Relaxed crystal structures

Ni3Fe2O6 (C2/m), relaxed in r2SCAN:
{"group": "C2/m", "cell": {"a": 5.111, "b": 8.83, "c": 5.058, "beta": 109.6}, "sites": [["Fe", "4g", 0, 0.1689, 0], ["Ni", "2c", 0, 0, 0.5], ["Ni", "4h", 0, 0.6579, 0.5], ["O", "4i", 0.227, 0, 0.2531], ["O", "8j", 0.2649, 0.3198, 0.2539]]}

NiFeO(AsO4) (Imma), relaxed in r2SCAN:
{"group": "Imma", "cell": {"a": 5.496, "b": 5.537, "c": 12.391}, "sites": [["As", "4e", 0, 0.25, 0.8826], ["Ni", "4b", 0, 0, 0.5], ["Fe", "4c", 0.25, 0.25, 0.25], ["O", "4e", 0, 0.25, 0.3658], ["O", "8h", 0, 0.4953, 0.1933], ["O", "8i", 0.2421, 0.25, 0.5465]]}

NiCoO2 (R-3m), relaxed in r2SCAN:
{"group": "R-3m", "cell": {"a": 2.972, "c": 14.493}, "sites": [["Ni", "3a", 0, 0, 0], ["Co", "3b", 0, 0, 0.5], ["O", "6c", 0, 0, 0.251]]}
